Relaxed crystal structures

RbBiInF6 (F-43m), relaxed in r2SCAN:
{"group": "F-43m", "cell": {"a": 9.047}, "sites": [["In", "4a", 0, 0, 0], ["Bi", "4b", 0.5, 0.5, 0.5], ["Rb", "4c", 0.25, 0.25, 0.25], ["F", "24f", 0.2471, 0, 0]]}

RbBaBiInO6 (F-43m), relaxed in r2SCAN:
{"group": "F-43m", "cell": {"a": 8.492}, "sites": [["In", "4a", 0, 0, 0], ["Bi", "4b", 0.5, 0.5, 0.5], ["Rb", "4c", 0.25, 0.25, 0.25], ["Ba", "4d", 0.75, 0.75, 0.75], ["O", "24f", 0.2532, 0, 0]]}

BiCdIn2O6 (R3), relaxed in r2SCAN:
{"group": "R3", "cell": {"a": 5.655, "c": 14.792}, "sites": [["Bi", "3a", 0, 0, 0.15], ["Cd", "3a", 0, 0, 0.3698], ["In", "3a", 0, 0, 0.6472], ["In", "3a", 0, 0, 0.8618], ["O", "9b", 0.3064, -0.0026, 0.2521], ["O", "9b", 0.7113, -0.0123, 0.7542]]}

KBa3Bi2In2O12 (R-3m), relaxed in r2SCAN:
{"group": "R-3m", "cell": {"a": 5.963, "c": 29.478}, "sites": [["K", "3a", 0, 0, 0], ["Ba", "3b", 0, 0, 0.5], ["Ba", "6c", 0, 0, 0.2481], ["In", "6c", 0, 0, 0.1233], ["Bi", "6c", 0, 0, 0.3752], ["O", "9e", 0.5, 0, 0], ["O", "9d", 0.5, 0, 0.5], ["O", "18h", 0.4941, 0.5059, 0.2495]]}

NaBiInF6 (F-43m), relaxed in r2SCAN:
{"group": "F-43m", "cell": {"a": 8.952}, "sites": [["In", "4a", 0, 0, 0], ["Bi", "4b", 0.5, 0.5, 0.5], ["Na", "4c", 0.25, 0.25, 0.25], ["F", "24f", 0.244, 0, 0]]}

RbBiInCl6 (F-43m), relaxed in r2SCAN:
{"group": "F-43m", "cell": {"a": 10.738}, "sites": [["In", "4a", 0, 0, 0], ["Bi", "4b", 0.5, 0.5, 0.5], ["Rb", "4c", 0.25, 0.25, 0.25], ["Cl", "24f", 0.2466, 0, 0]]}

CsBiInCl6 (F-43m), relaxed in r2SCAN:
{"group": "F-43m", "cell": {"a": 10.774}, "sites": [["In", "4a", 0, 0, 0], ["Bi", "4b", 0.5, 0.5, 0.5], ["Cs", "4c", 0.25, 0.25, 0.25], ["Cl", "24f", 0.2465, 0, 0]]}
